Relaxed crystal structures

KHg(CN)3 (Cmcm), relaxed in r2SCAN+rVV10:
{"group": "Cmcm", "cell": {"a": 3.827, "b": 17.126, "c": 8.924}, "sites": [["K", "4c", 0, 0.2289, 0.25], ["Hg", "4a", 0, 0, 0], ["C", "8f", 0, 0.1151, 0.5522], ["N", "8f", 0, 0.1812, 0.5783], ["C", "4c", 0, 0.5351, 0.25], ["N", "4c", 0, 0.6034, 0.25]]}

KHg(CN)3 (P21), relaxed in r2SCAN+rVV10:
{"group": "P2_1", "cell": {"a": 3.924, "b": 9.548, "c": 8.153, "beta": 99.6}, "sites": [["K", "2a", 0.2399, 0.25, 0.4433], ["Hg", "2a", 0.0524, 0.0174, -0.0141], ["C", "2a", 0.1198, -0.0686, 0.2203], ["N", "2a", 0.1771, -0.1079, 0.3564], ["C", "2a", -0.1316, 0.0521, -0.2602], ["N", "2a", -0.228, 0.0712, -0.4004], ["C", "2a", 0.4907, 0.1935, 0.0752], ["N", "2a", 0.6657, 0.2675, 0.1673]]}

KCuHg(CN)3 (R-3m), relaxed in r2SCAN+rVV10:
{"group": "R-3m", "cell": {"a": 5.546, "c": 36.016}, "sites": [["Hg", "6c", 0, 0, 0.0358], ["C", "6c", 0, 0, 0.0944], ["N", "6c", 0, 0, 0.1265], ["K", "6c", 0, 0, 0.2053], ["N", "6c", 0, 0, 0.2815], ["C", "6c", 0, 0, 0.3139], ["Cu", "6c", 0, 0, 0.3649], ["C", "6c", 0, 0, 0.4161], ["N", "6c", 0, 0, 0.4484]]}

KHgAu(CN)3 (C2/m), relaxed in r2SCAN+rVV10:
{"group": "C2/m", "cell": {"a": 10.126, "b": 5.759, "c": 11.482, "beta": 86.59}, "sites": [["K", "4i", 0.1946, 0, 0.0885], ["Au", "4i", 0.1408, 0, 0.5939], ["Hg", "4i", 0.4802, 0, 0.6118], ["C", "4i", 0.1065, 0, 0.765], ["C", "4i", 0.1841, 0, 0.4237], ["C", "4i", 0.4335, 0, 0.7934], ["N", "4i", 0.091, 0, 0.866], ["N", "4i", 0.2126, 0, 0.324], ["N", "4i", 0.3943, 0, 0.8903]]}

TlHgAu(CN)3 (C2/m), relaxed in r2SCAN+rVV10:
{"group": "C2/m", "cell": {"a": 10.232, "b": 5.761, "c": 11.533, "beta": 91.65}, "sites": [["Tl", "4i", 0.1939, 0, 0.088], ["Au", "4i", 0.1369, 0, 0.5937], ["Hg", "4i", 0.4795, 0, 0.6091], ["C", "4i", 0.0956, 0, 0.76], ["C", "4i", 0.1854, 0, 0.4288], ["C", "4i", 0.4317, 0, 0.7849], ["N", "4i", 0.0693, 0, 0.8574], ["N", "4i", 0.2183, 0, 0.333], ["N", "4i", 0.396, 0, 0.8794]]}

KAgHg(CN)3 (C2/m), relaxed in r2SCAN+rVV10:
{"group": "C2/m", "cell": {"a": 10.454, "b": 5.691, "c": 11.245, "beta": 91.49}, "sites": [["K", "4i", 0.1932, 0, 0.086], ["Ag", "4i", 0.125, 0, 0.5829], ["Hg", "4i", 0.4744, 0, 0.6117], ["C", "4i", 0.0853, 0, 0.7596], ["C", "4i", 0.1952, 0, 0.4154], ["C", "4i", 0.4163, 0, 0.7899], ["N", "4i", 0.0732, 0, 0.8619], ["N", "4i", 0.2453, 0, 0.3242], ["N", "4i", 0.3769, 0, 0.8853]]}

KHgAu(CN)3 (C2/m), relaxed in PBEsol:
{"group": "C2/m", "cell": {"a": 10.976, "b": 5.933, "c": 10.966, "beta": 89.83}, "sites": [["K", "4i", 0.171, 0, 0.0712], ["Au", "4i", 0.1292, 0, 0.5638], ["Hg", "4i", 0.4701, 0, 0.613], ["C", "4i", 0.082, 0, 0.7369], ["C", "4i", 0.2005, 0, 0.3992], ["C", "4i", 0.4069, 0, 0.7927], ["N", "4i", 0.0622, 0, 0.8416], ["N", "4i", 0.25, 0, 0.3046], ["N", "4i", 0.3629, 0, 0.8896]]}

KCuHg(CN)3 (C2/m), relaxed in r2SCAN+rVV10:
{"group": "C2/m", "cell": {"a": 10.702, "b": 5.605, "c": 10.781, "beta": 94.19}, "sites": [["K", "4i", 0.1875, 0, 0.0847], ["Cu", "4i", 0.1141, 0, 0.5791], ["Hg", "4i", 0.4786, 0, 0.6159], ["C", "4i", 0.079, 0, 0.7421], ["C", "4i", 0.2525, 0, 0.3495], ["C", "4i", 0.4125, 0, 0.7958], ["N", "4i", 0.0649, 0, 0.8482], ["N", "4i", 0.1879, 0, 0.4325], ["N", "4i", 0.3683, 0, 0.8909]]}

KHgAu(CN)3 (C2/m), relaxed in PBEsol:
{"group": "C2/m", "cell": {"a": 16.875, "b": 4.101, "c": 11.07, "beta": 69.6}, "sites": [["K", "4i", 0.1511, 0, -0.0636], ["Hg", "4i", 0.1134, 0, 0.5285], ["Au", "4i", 0.4479, 0, 0.6175], ["C", "4i", 0.0462, 0, 0.721], ["C", "4i", 0.2191, 0, 0.3667], ["C", "4i", 0.3685, 0, 0.8017], ["N", "4i", 0.0138, 0, 0.8328], ["N", "4i", 0.2805, 0, 0.2759], ["N", "4i", 0.3264, 0, 0.9109]]}

TlHgAu(CN)3 (C2/m), relaxed in r2SCAN+rVV10:
{"group": "C2/m", "cell": {"a": 11.448, "b": 5.372, "c": 10.909, "beta": 92.93}, "sites": [["Tl", "4i", 0.1441, 0, 0.434], ["Au", "4i", 0.1983, 0, 0.939], ["Hg", "4i", 0.4669, 0, 0.1107], ["C", "4i", 0.1266, 0, 0.0998], ["C", "4i", 0.2565, 0, 0.771], ["C", "4i", 0.4162, 0, 0.2934], ["N", "4i", 0.0757, 0, 0.1896], ["N", "4i", 0.2888, 0, 0.6716], ["N", "4i", 0.3836, 0, 0.3924]]}
